Relaxed crystal structures

PmMg2 (Fd-3m), relaxed in r2SCAN:
{"group": "Fd-3m", "origin": 2, "cell": {"a": 8.628}, "sites": [["Pm", "8a", 0.125, 0.125, 0.125], ["Mg", "16d", 0.5, 0.5, 0.5]]}

ThMg2 (Fd-3m), relaxed in r2SCAN:
{"group": "Fd-3m", "origin": 2, "cell": {"a": 8.546}, "sites": [["Th", "8a", 0.125, 0.125, 0.125], ["Mg", "16d", 0.5, 0.5, 0.5]]}

Mg2Rh (I4/mmm), relaxed in r2SCAN:
{"group": "I4/mmm", "cell": {"a": 3.182, "c": 9.951}, "sites": [["Rh", "2a", 0, 0, 0], ["Mg", "4e", 0, 0, 0.3561]]}

ScMg2 (P-3m1), relaxed in r2SCAN:
{"group": "P-3m1", "cell": {"a": 3.236, "c": 15.578}, "sites": [["Sc", "2d", "1/3", "2/3", 0.0828], ["Mg", "2d", "1/3", "2/3", 0.747], ["Mg", "2d", "1/3", "2/3", 0.4177]]}

ScMg2 (P63/mmc), relaxed in r2SCAN:
{"group": "P6_3/mmc", "cell": {"a": 3.239, "c": 15.654}, "sites": [["Sc", "2c", "1/3", "2/3", 0.25], ["Mg", "4f", "1/3", "2/3", 0.5828]]}

ScMg2 (P4/nmm), relaxed in r2SCAN:
{"group": "P4/nmm", "origin": 2, "cell": {"a": 3.245, "c": 13.226}, "sites": [["Sc", "2c", 0.25, 0.25, 0.0863], ["Mg", "2c", 0.25, 0.25, 0.7403], ["Mg", "2c", 0.25, 0.25, 0.4201]]}

LuMg2 (P4/nmm), relaxed in r2SCAN:
{"group": "P4/nmm", "origin": 2, "cell": {"a": 3.527, "c": 11.937}, "sites": [["Lu", "2c", 0.25, 0.25, 0.0966], ["Mg", "2c", 0.25, 0.25, 0.7244], ["Mg", "2c", 0.25, 0.25, 0.4231]]}

TmMg2 (P4/nmm), relaxed in r2SCAN:
{"group": "P4/nmm", "origin": 2, "cell": {"a": 3.535, "c": 12.068}, "sites": [["Tm", "2c", 0.25, 0.25, 0.098], ["Mg", "2c", 0.25, 0.25, 0.7231], ["Mg", "2c", 0.25, 0.25, 0.4232]]}

Mg2Zr (P4/nmm), relaxed in r2SCAN:
{"group": "P4/nmm", "origin": 2, "cell": {"a": 3.088, "c": 14.251}, "sites": [["Zr", "2c", 0.25, 0.25, 0.0797], ["Mg", "2c", 0.25, 0.25, 0.7461], ["Mg", "2c", 0.25, 0.25, 0.4182]]}

Mg2Pt (I4/mcm), relaxed in r2SCAN:
{"group": "I4/mcm", "cell": {"a": 6.293, "c": 5.65}, "sites": [["Pt", "4a", 0, 0, 0.25], ["Mg", "8h", 0.183, 0.683, 0]]}

LuMg2 (P63/mmc), relaxed in r2SCAN:
{"group": "P6_3/mmc", "cell": {"a": 5.948, "c": 9.685}, "sites": [["Lu", "4f", "1/3", "2/3", 0.0628], ["Mg", "2a", 0, 0, 0], ["Mg", "6h", 0.829, 0.658, 0.25]]}

LuMg2 (I4/mmm), relaxed in r2SCAN:
{"group": "I4/mmm", "cell": {"a": 3.325, "c": 13.36}, "sites": [["Lu", "2a", 0, 0, 0], ["Mg", "4e", 0, 0, 0.3271]]}
